Relaxed structures: Pm-3m K3OI(100) on P-3m1 Ge2As2Te5(0001)

5 cells of K3OI(100) on 9 of Ge2As2Te5(0001), with [011] along [1-100]; the film is strained by −0.5% and −4.2% in the plane and +1.2% along its normal. The learned potential PET-MAD placed the film on the substrate, for up to three pairs of terminations. DFT then relaxed up to 6 Å on each side of the interface, with the rest of the substrate held and the rest of the film rigid, and the same atoms of each slab alone.

The interface (36 As, 36 Ge, 20 I, 60 K, 20 O and 90 Te atoms), relaxed in r2SCAN+rVV10:
262
Lattice="0 7.1205 0 -18.4996 -3.5602 0 0 0 67.2" pbc="T T F"
Te -16.443 -2.373 7.487
Te -12.332 -2.373 7.487
Te -14.387 1.187 7.487
Te -10.276 1.187 7.487
Te -6.165 1.187 7.487
Te -2.054 1.187 7.487
Te -8.221 4.747 7.487
Te -4.11 4.747 7.487
Te 0.001 4.747 7.487
As -16.443 0.002 9.052
As -12.332 0.002 9.052
As -8.221 0.002 9.052
As -4.11 0.002 9.052
As 0.001 0.002 9.052
As -14.388 3.562 9.052
As -10.277 3.562 9.052
As -6.166 3.562 9.052
As -2.055 3.562 9.052
Te -18.495 -1.186 10.878
Te -14.384 -1.186 10.878
Te -10.273 -1.185 10.878
Te -6.162 -1.185 10.878
Te -16.44 2.375 10.878
Te -12.329 2.375 10.878
Te -8.218 2.375 10.878
Te -4.107 2.375 10.878
Te -2.051 5.935 10.878
Ge -16.444 -2.373 12.576
Ge -12.333 -2.373 12.576
Ge -14.389 1.187 12.576
Ge -10.277 1.187 12.576
Ge -6.167 1.187 12.576
Ge -2.055 1.187 12.576
Ge -8.222 4.747 12.576
Ge -4.111 4.747 12.576
Ge 0 4.747 12.576
Te -16.444 0 14.349
Te -12.333 0 14.349
Te -8.222 0 14.349
Te -4.111 0 14.349
Te 0 0 14.349
Te -14.389 3.56 14.349
Te -10.277 3.56 14.349
Te -6.167 3.56 14.349
Te -2.055 3.56 14.349
Ge -14.389 -1.187 16.123
Ge -10.277 -1.187 16.123
Ge -6.167 -1.187 16.123
Ge -16.444 2.373 16.123
Ge -12.333 2.373 16.123
Ge -8.222 2.374 16.123
Ge -4.111 2.373 16.123
Ge 0 2.373 16.123
Ge -2.055 5.934 16.123
Te -16.444 -2.373 17.824
Te -12.333 -2.373 17.824
Te -14.389 1.187 17.824
Te -10.277 1.187 17.824
Te -6.167 1.187 17.824
Te -2.055 1.187 17.824
Te -8.222 4.747 17.824
Te -4.111 4.747 17.824
Te 0 4.747 17.824
As -16.444 0 19.69
As -12.333 0 19.69
As -8.222 0 19.69
As -4.111 0 19.69
As 0 0 19.69
As -14.389 3.56 19.69
As -10.277 3.56 19.69
As -6.167 3.56 19.69
As -2.055 3.56 19.69
Te -14.389 -1.187 21.224
Te -10.277 -1.187 21.224
Te -6.167 -1.187 21.224
Te -16.444 2.373 21.224
Te -12.333 2.373 21.224
Te -8.222 2.374 21.224
Te -4.111 2.373 21.224
Te 0 2.373 21.224
Te -2.055 5.934 21.224
Te -16.444 -2.373 24.359
Te -12.333 -2.373 24.359
Te -14.389 1.187 24.359
Te -10.277 1.187 24.359
Te -6.167 1.187 24.359
Te -2.055 1.187 24.359
Te -8.222 4.747 24.359
Te -4.111 4.747 24.359
Te 0 4.747 24.359
As -16.444 0 25.893
As -12.333 0 25.893
As -8.222 0 25.893
As -4.111 0 25.893
As 0 0 25.893
As -14.389 3.56 25.893
As -10.277 3.56 25.893
As -6.167 3.56 25.893
As -2.055 3.56 25.893
Te -14.389 -1.187 27.759
Te -10.277 -1.187 27.759
Te -6.167 -1.187 27.759
Te -16.444 2.373 27.759
Te -12.333 2.373 27.759
Te -8.222 2.374 27.759
Te -4.111 2.373 27.759
Te 0 2.373 27.759
Te -2.055 5.934 27.759
Ge -16.444 -2.373 29.461
Ge -12.333 -2.373 29.461
Ge -14.389 1.187 29.461
Ge -10.277 1.187 29.461
Ge -6.167 1.187 29.461
Ge -2.055 1.187 29.461
Ge -8.222 4.747 29.461
Ge -4.111 4.747 29.461
Ge 0 4.747 29.461
Te -16.444 0 31.234
Te -12.333 0 31.234
Te -8.222 0 31.234
Te -4.111 0 31.234
Te 0 0 31.234
Te -14.389 3.56 31.234
Te -10.277 3.56 31.234
Te -6.167 3.56 31.234
Te -2.055 3.56 31.234
Ge -14.389 -1.187 33.008
Ge -10.277 -1.187 33.008
Ge -6.167 -1.187 33.008
Ge -16.444 2.373 33.008
Ge -12.333 2.373 33.008
Ge -8.222 2.374 33.008
Ge -4.111 2.373 33.008
Ge 0 2.373 33.008
Ge -2.055 5.934 33.008
Te -16.442 -2.368 34.721
Te -12.312 -2.351 34.73
Te -14.371 1.196 34.72
Te -10.284 1.208 34.715
Te -6.149 1.203 34.742
Te -2.074 1.207 34.733
Te -8.235 4.763 34.737
Te -4.1 4.769 34.716
Te -0.015 4.754 34.716
As -12.351 -0.018 36.411
As -2.042 3.538 36.4
As -8.124 -0.056 36.608
As -16.439 0.017 36.628
As -4.117 0.001 36.558
As -6.259 3.509 36.604
As -10.277 3.558 36.551
As -18.347 3.497 36.694
As -14.541 3.496 36.67
Te -18.462 -1.186 38.021
Te -14.419 -1.19 38.02
Te -10.214 -1.163 38.037
Te -4.17 2.399 38.033
Te -12.406 2.417 38.119
Te -1.986 5.977 38.127
Te -6.124 -1.175 38.24
Te -8.259 2.381 38.217
Te -16.449 2.372 38.756
O -16.479 2.286 40.809
K -14.404 0.513 41.02
K -10.915 0.569 40.984
K -3.587 0.577 40.965
K -0.048 0.569 40.999
K -14.393 4.126 41.001
K -10.854 4.139 40.967
K -3.53 4.128 40.989
K -0.044 4.078 41.014
K -7.254 0.524 41.09
K -7.204 4.084 41.091
O -9.068 2.319 41.313
O -5.382 5.88 41.298
O -12.71 -1.241 41.408
O -1.736 2.32 41.407
I -16.472 -1.24 43.676
I -9.05 -1.233 43.834
I -12.85 2.325 43.798
I -5.395 2.328 43.831
K -5.359 5.889 43.845
I -1.599 5.886 43.797
K -12.685 -1.24 43.89
K -16.473 2.322 43.87
K -9.09 2.328 43.85
K -1.758 2.32 43.889
K -18.318 -3.011 46.495
O -12.771 -1.237 46.496
K -14.618 0.549 46.495
K -7.219 0.549 46.495
K -18.331 0.552 46.494
K -10.932 0.552 46.494
K -3.532 0.552 46.494
O -16.471 2.323 46.496
O -9.071 2.323 46.496
O -1.671 2.323 46.496
K -14.631 4.112 46.494
K -10.918 4.109 46.495
K -7.232 4.112 46.494
K -3.519 4.109 46.495
O -5.371 5.883 46.496
I -16.467 -1.236 49.157
K -12.773 -1.233 49.155
I -9.067 -1.236 49.157
K -16.473 2.327 49.155
I -12.767 2.324 49.157
K -9.073 2.327 49.155
I -5.367 2.324 49.157
K -1.673 2.327 49.155
K -5.373 5.887 49.155
I -1.667 5.885 49.157
K -18.318 -3.011 51.816
O -12.771 -1.237 51.817
K -14.618 0.549 51.816
K -7.219 0.549 51.816
K -18.331 0.552 51.815
K -10.932 0.552 51.815
K -3.532 0.552 51.815
O -16.471 2.323 51.817
O -9.071 2.323 51.817
O -1.671 2.323 51.817
K -14.631 4.112 51.815
K -10.918 4.109 51.816
K -7.232 4.112 51.815
K -3.519 4.109 51.816
O -5.371 5.883 51.817
I -16.467 -1.236 54.478
K -12.773 -1.233 54.476
I -9.067 -1.236 54.478
K -16.473 2.327 54.476
I -12.767 2.324 54.478
K -9.073 2.327 54.476
I -5.367 2.324 54.478
K -1.673 2.327 54.476
K -5.373 5.887 54.476
I -1.667 5.885 54.478
K -18.314 -3.011 57.101
O -12.766 -1.233 57.149
K -18.316 0.549 57.103
K -14.614 0.55 57.101
K -10.916 0.549 57.103
K -7.215 0.55 57.101
K -3.516 0.549 57.103
O -16.466 2.328 57.149
O -9.066 2.328 57.149
O -1.666 2.328 57.149
K -14.616 4.109 57.103
K -10.915 4.11 57.101
K -7.216 4.109 57.103
K -3.515 4.11 57.101
O -5.366 5.888 57.149
I -16.465 -1.23 59.663
K -12.768 -1.226 59.705
I -9.065 -1.23 59.663
K -16.468 2.335 59.705
I -12.765 2.33 59.663
K -9.068 2.335 59.705
I -5.365 2.33 59.663
K -1.668 2.335 59.705
K -5.368 5.895 59.705
I -1.665 5.891 59.663

The strained slab of Pm-3m K3OI(100) alone (20 I, 60 K and 20 O atoms), relaxed in r2SCAN+rVV10:
100
Lattice="0 7.1205 0 -18.4996 -3.5602 0 0 0 32" pbc="T T F"
K -18.325 -2.997 6.708
K -18.32 0.566 6.698
K -14.625 0.563 6.708
K -10.92 0.566 6.698
K -7.225 0.563 6.708
K -3.52 0.566 6.698
K -14.62 4.127 6.698
K -10.925 4.123 6.708
K -7.22 4.127 6.698
K -3.525 4.123 6.708
O -12.772 -1.215 6.865
O -16.472 2.345 6.865
O -9.072 2.345 6.865
O -1.672 2.345 6.865
O -5.372 5.905 6.865
I -16.469 -1.211 9.38
I -9.069 -1.211 9.38
I -12.769 2.349 9.38
I -5.369 2.349 9.38
I -1.669 5.91 9.38
K -12.775 -1.215 9.458
K -16.475 2.345 9.458
K -9.075 2.345 9.458
K -1.675 2.345 9.458
K -5.375 5.905 9.458
K -18.319 -2.983 12.091
O -12.772 -1.209 12.092
K -18.332 0.58 12.091
K -14.619 0.577 12.091
K -10.932 0.58 12.091
K -7.219 0.577 12.091
K -3.532 0.58 12.091
O -16.472 2.351 12.092
O -9.072 2.351 12.092
O -1.672 2.351 12.092
K -14.632 4.14 12.091
K -10.919 4.137 12.091
K -7.232 4.14 12.091
K -3.519 4.137 12.091
O -5.372 5.911 12.092
I -16.468 -1.208 14.754
K -12.774 -1.206 14.752
I -9.068 -1.208 14.754
K -16.474 2.355 14.752
I -12.768 2.352 14.754
K -9.074 2.355 14.752
I -5.368 2.352 14.754
K -1.674 2.355 14.752
K -5.374 5.915 14.752
I -1.668 5.912 14.754
K -18.319 -2.983 17.413
O -12.772 -1.209 17.413
K -18.332 0.58 17.412
K -14.619 0.577 17.413
K -10.932 0.58 17.412
K -7.219 0.577 17.413
K -3.532 0.58 17.412
O -16.472 2.351 17.413
O -9.072 2.351 17.413
O -1.672 2.351 17.413
K -14.632 4.14 17.412
K -10.919 4.137 17.413
K -7.232 4.14 17.412
K -3.519 4.137 17.413
O -5.372 5.911 17.413
I -16.468 -1.208 20.075
K -12.774 -1.206 20.073
I -9.068 -1.208 20.075
K -16.474 2.355 20.073
I -12.768 2.352 20.075
K -9.074 2.355 20.073
I -5.368 2.352 20.075
K -1.674 2.355 20.073
K -5.374 5.915 20.073
I -1.668 5.912 20.075
K -18.315 -2.983 22.697
O -12.767 -1.205 22.745
K -18.317 0.576 22.7
K -14.615 0.577 22.697
K -10.917 0.576 22.7
K -7.215 0.577 22.697
K -3.517 0.576 22.7
O -16.466 2.355 22.745
O -9.067 2.355 22.745
O -1.667 2.355 22.745
K -14.617 4.137 22.7
K -10.915 4.137 22.697
K -7.217 4.137 22.7
K -3.515 4.137 22.697
O -5.367 5.916 22.745
I -16.465 -1.202 25.26
K -12.768 -1.198 25.302
I -9.066 -1.202 25.26
K -16.468 2.362 25.302
I -12.765 2.358 25.26
K -9.068 2.362 25.302
I -5.366 2.358 25.26
K -1.669 2.362 25.302
K -5.369 5.923 25.302
I -1.666 5.918 25.26

The interface (36 As, 36 Ge, 20 I, 60 K, 20 O and 90 Te atoms), relaxed in r2SCAN+rVV10:
262
Lattice="0 7.1205 0 -18.4996 -3.5602 0 0 0 67.2" pbc="T T F"
Te -16.443 -2.373 7.32
Te -12.332 -2.373 7.32
Te -14.387 1.187 7.32
Te -10.276 1.187 7.32
Te -6.165 1.187 7.32
Te -2.054 1.187 7.32
Te -8.221 4.747 7.32
Te -4.11 4.747 7.32
Te 0.001 4.747 7.32
As -16.443 0.002 8.884
As -12.332 0.002 8.884
As -8.221 0.002 8.884
As -4.11 0.002 8.884
As 0.001 0.002 8.884
As -14.388 3.562 8.884
As -10.277 3.562 8.884
As -6.166 3.562 8.884
As -2.055 3.562 8.884
Te -18.495 -1.186 10.71
Te -14.384 -1.186 10.71
Te -10.273 -1.185 10.71
Te -6.162 -1.185 10.71
Te -16.44 2.375 10.71
Te -12.329 2.375 10.71
Te -8.218 2.375 10.71
Te -4.107 2.375 10.71
Te -2.051 5.935 10.71
Ge -16.444 -2.373 12.408
Ge -12.333 -2.373 12.408
Ge -14.389 1.187 12.408
Ge -10.277 1.187 12.408
Ge -6.167 1.187 12.408
Ge -2.055 1.187 12.408
Ge -8.222 4.747 12.408
Ge -4.111 4.747 12.408
Ge 0 4.747 12.408
Te -16.444 0 14.182
Te -12.333 0 14.182
Te -8.222 0 14.182
Te -4.111 0 14.182
Te 0 0 14.182
Te -14.389 3.56 14.182
Te -10.277 3.56 14.182
Te -6.167 3.56 14.182
Te -2.055 3.56 14.182
Ge -14.389 -1.187 15.955
Ge -10.277 -1.187 15.955
Ge -6.167 -1.187 15.955
Ge -16.444 2.373 15.955
Ge -12.333 2.373 15.955
Ge -8.222 2.374 15.955
Ge -4.111 2.373 15.955
Ge 0 2.373 15.955
Ge -2.055 5.934 15.955
Te -16.444 -2.373 17.657
Te -12.333 -2.373 17.657
Te -14.389 1.187 17.657
Te -10.277 1.187 17.657
Te -6.167 1.187 17.657
Te -2.055 1.187 17.657
Te -8.222 4.747 17.657
Te -4.111 4.747 17.657
Te 0 4.747 17.657
As -16.444 0 19.523
As -12.333 0 19.523
As -8.222 0 19.523
As -4.111 0 19.523
As 0 0 19.523
As -14.389 3.56 19.523
As -10.277 3.56 19.523
As -6.167 3.56 19.523
As -2.055 3.56 19.523
Te -14.389 -1.187 21.057
Te -10.277 -1.187 21.057
Te -6.167 -1.187 21.057
Te -16.444 2.373 21.057
Te -12.333 2.373 21.057
Te -8.222 2.374 21.057
Te -4.111 2.373 21.057
Te 0 2.373 21.057
Te -2.055 5.934 21.057
Te -16.444 -2.373 24.192
Te -12.333 -2.373 24.192
Te -14.389 1.187 24.192
Te -10.277 1.187 24.192
Te -6.167 1.187 24.192
Te -2.055 1.187 24.192
Te -8.222 4.747 24.192
Te -4.111 4.747 24.192
Te 0 4.747 24.192
As -16.444 0 25.726
As -12.333 0 25.726
As -8.222 0 25.726
As -4.111 0 25.726
As 0 0 25.726
As -14.389 3.56 25.726
As -10.277 3.56 25.726
As -6.167 3.56 25.726
As -2.055 3.56 25.726
Te -14.389 -1.187 27.592
Te -10.277 -1.187 27.592
Te -6.167 -1.187 27.592
Te -16.444 2.373 27.592
Te -12.333 2.373 27.592
Te -8.222 2.374 27.592
Te -4.111 2.373 27.592
Te 0 2.373 27.592
Te -2.055 5.934 27.592
Ge -16.444 -2.373 29.293
Ge -12.333 -2.373 29.293
Ge -14.389 1.187 29.293
Ge -10.277 1.187 29.293
Ge -6.167 1.187 29.293
Ge -2.055 1.187 29.293
Ge -8.222 4.747 29.293
Ge -4.111 4.747 29.293
Ge 0 4.747 29.293
Te -16.444 0 31.067
Te -12.333 0 31.067
Te -8.222 0 31.067
Te -4.111 0 31.067
Te 0 0 31.067
Te -14.389 3.56 31.067
Te -10.277 3.56 31.067
Te -6.167 3.56 31.067
Te -2.055 3.56 31.067
Ge -14.389 -1.187 32.84
Ge -10.277 -1.187 32.84
Ge -6.167 -1.187 32.84
Ge -16.444 2.373 32.84
Ge -12.333 2.373 32.84
Ge -8.222 2.374 32.84
Ge -4.111 2.373 32.84
Ge 0 2.373 32.84
Ge -2.055 5.934 32.84
Te -16.434 -2.378 34.543
Te -14.396 1.179 34.537
Te -6.165 1.179 34.535
Te -12.338 -2.365 34.575
Te -18.497 1.196 34.582
Te -10.278 1.195 34.59
Te -2.055 1.195 34.587
Te -4.122 4.747 34.554
Te -8.212 4.752 34.562
As -16.459 0.05 36.382
As -12.317 0.001 36.393
As -8.242 0.026 36.386
As -4.092 0.037 36.387
As -10.282 3.528 36.437
As -2.049 3.531 36.426
As -14.379 3.615 36.377
As -6.17 3.624 36.369
As -0.017 7.108 36.403
Te -14.394 -1.215 37.928
Te -10.287 -1.133 37.923
Te -16.442 2.353 37.935
Te -4.106 2.368 37.949
Te -0.022 2.413 37.944
Te -6.164 5.904 37.922
Te -2.042 5.983 37.93
Te -12.313 2.403 37.952
Te -8.234 2.381 37.954
K -17.418 0.609 41.234
K -10.013 0.632 41.235
K -2.612 0.625 41.235
K -13.705 4.161 41.234
K -6.314 4.153 41.238
I -17.409 -2.948 41.456
I -13.716 0.62 41.453
I -6.312 0.628 41.45
I -10.011 4.158 41.468
I -2.617 4.16 41.464
K -15.562 -1.17 43.876
K -11.863 -1.169 43.877
K -8.162 -1.169 43.876
O -17.413 0.61 43.894
O -10.013 0.61 43.895
O -2.613 0.609 43.895
K -15.564 2.391 43.882
K -11.866 2.388 43.888
K -8.162 2.389 43.888
K -4.464 2.389 43.889
K -0.76 2.387 43.888
O -13.712 4.171 43.894
O -6.313 4.171 43.895
K -0.765 5.948 43.877
K -4.464 5.951 43.874
K -17.416 0.609 46.55
K -10.017 0.609 46.55
K -2.617 0.609 46.55
K -13.716 4.169 46.55
K -6.317 4.169 46.55
I -17.41 -2.949 46.552
I -13.71 0.612 46.552
I -6.31 0.612 46.552
I -10.01 4.172 46.552
I -2.611 4.172 46.552
K -15.575 -1.176 49.21
K -11.862 -1.173 49.21
K -8.175 -1.176 49.21
O -17.414 0.613 49.211
O -10.014 0.613 49.211
O -2.615 0.613 49.211
K -15.562 2.387 49.21
K -11.875 2.384 49.21
K -8.162 2.387 49.21
K -4.475 2.384 49.21
K -0.762 2.387 49.21
O -13.714 4.173 49.211
O -6.314 4.173 49.211
K -4.462 5.947 49.21
K -0.775 5.944 49.21
I -17.41 -2.949 51.873
K -17.416 0.609 51.871
I -13.71 0.612 51.873
K -10.017 0.609 51.871
I -6.31 0.612 51.873
K -2.617 0.609 51.871
K -13.716 4.169 51.871
I -10.01 4.172 51.873
K -6.317 4.169 51.871
I -2.611 4.172 51.873
K -15.575 -1.176 54.531
K -11.862 -1.173 54.532
K -8.175 -1.176 54.531
O -17.414 0.613 54.532
O -10.014 0.613 54.532
O -2.615 0.613 54.532
K -15.562 2.387 54.532
K -11.875 2.384 54.531
K -8.162 2.387 54.532
K -4.475 2.384 54.531
K -0.762 2.387 54.532
O -13.714 4.173 54.532
O -6.314 4.173 54.532
K -4.462 5.947 54.532
K -0.775 5.944 54.531
I -17.41 -2.955 57.242
K -17.422 0.604 57.166
I -13.71 0.605 57.242
K -10.022 0.604 57.166
I -6.311 0.605 57.242
K -2.622 0.604 57.166
K -13.722 4.164 57.166
I -10.01 4.166 57.242
K -6.322 4.164 57.166
I -2.611 4.166 57.242
O -17.416 0.603 59.76
O -10.016 0.603 59.76
O -2.616 0.603 59.76
O -13.716 4.163 59.76
O -6.316 4.163 59.76
K -15.57 -1.181 59.913
K -11.857 -1.18 59.925
K -8.171 -1.181 59.913
K -15.557 2.38 59.925
K -11.87 2.379 59.913
K -8.157 2.38 59.925
K -4.471 2.379 59.913
K -0.757 2.38 59.925
K -4.457 5.941 59.925
K -0.771 5.939 59.913

The strained slab of Pm-3m K3OI(100) alone (20 I, 60 K and 20 O atoms), relaxed in r2SCAN+rVV10:
100
Lattice="0 7.1205 0 -18.4996 -3.5602 0 0 0 32" pbc="T T F"
I -17.413 -2.952 6.702
K -17.413 0.608 6.716
I -13.713 0.608 6.702
K -10.013 0.608 6.716
I -6.313 0.608 6.702
K -2.613 0.608 6.716
K -13.713 4.169 6.716
I -10.013 4.168 6.702
K -6.313 4.169 6.716
I -2.613 4.168 6.702
K -15.566 -1.173 9.29
K -11.862 -1.172 9.29
K -8.166 -1.173 9.29
O -17.413 0.61 9.258
O -10.013 0.61 9.258
O -2.613 0.61 9.258
K -15.562 2.389 9.29
K -11.866 2.387 9.29
K -8.162 2.389 9.29
K -4.466 2.387 9.29
K -0.762 2.389 9.29
O -13.713 4.17 9.258
O -6.313 4.17 9.258
K -4.462 5.949 9.29
K -0.766 5.947 9.29
I -17.412 -2.947 11.929
K -17.418 0.611 11.927
I -13.712 0.613 11.929
K -10.018 0.611 11.927
I -6.312 0.613 11.929
K -2.618 0.611 11.927
K -13.718 4.171 11.927
I -10.012 4.173 11.929
K -6.318 4.171 11.927
I -2.612 4.173 11.929
K -15.576 -1.175 14.587
K -11.863 -1.172 14.588
K -8.177 -1.175 14.587
O -17.416 0.614 14.588
O -10.016 0.614 14.588
O -2.616 0.614 14.588
K -15.563 2.389 14.588
K -11.876 2.386 14.587
K -8.164 2.389 14.588
K -4.477 2.386 14.587
K -0.764 2.389 14.588
O -13.716 4.174 14.588
O -6.316 4.174 14.588
K -4.464 5.949 14.588
K -0.777 5.946 14.587
I -17.412 -2.947 17.25
K -17.418 0.611 17.248
I -13.712 0.613 17.25
K -10.018 0.611 17.248
I -6.312 0.613 17.25
K -2.618 0.611 17.248
K -13.718 4.171 17.248
I -10.012 4.173 17.25
K -6.318 4.171 17.248
I -2.612 4.173 17.25
K -15.576 -1.175 19.908
K -11.863 -1.172 19.909
K -8.177 -1.175 19.908
O -17.416 0.614 19.91
O -10.016 0.614 19.91
O -2.616 0.614 19.91
K -15.563 2.389 19.909
K -11.876 2.386 19.908
K -8.164 2.389 19.909
K -4.477 2.386 19.908
K -0.764 2.389 19.909
O -13.716 4.174 19.91
O -6.316 4.174 19.91
K -4.464 5.949 19.909
K -0.777 5.946 19.908
K -17.423 0.606 22.543
K -10.024 0.606 22.543
K -2.624 0.606 22.543
K -13.723 4.166 22.543
K -6.324 4.166 22.543
I -17.412 -2.953 22.619
I -13.712 0.607 22.619
I -6.312 0.607 22.619
I -10.012 4.167 22.619
I -2.612 4.167 22.619
O -17.418 0.605 25.137
O -10.018 0.605 25.137
O -2.618 0.605 25.137
O -13.718 4.165 25.137
O -6.318 4.165 25.137
K -15.572 -1.18 25.29
K -11.858 -1.179 25.302
K -8.172 -1.18 25.29
K -15.558 2.382 25.302
K -11.872 2.381 25.29
K -8.159 2.382 25.302
K -4.472 2.381 25.29
K -0.759 2.382 25.302
K -4.459 5.942 25.302
K -0.772 5.941 25.29
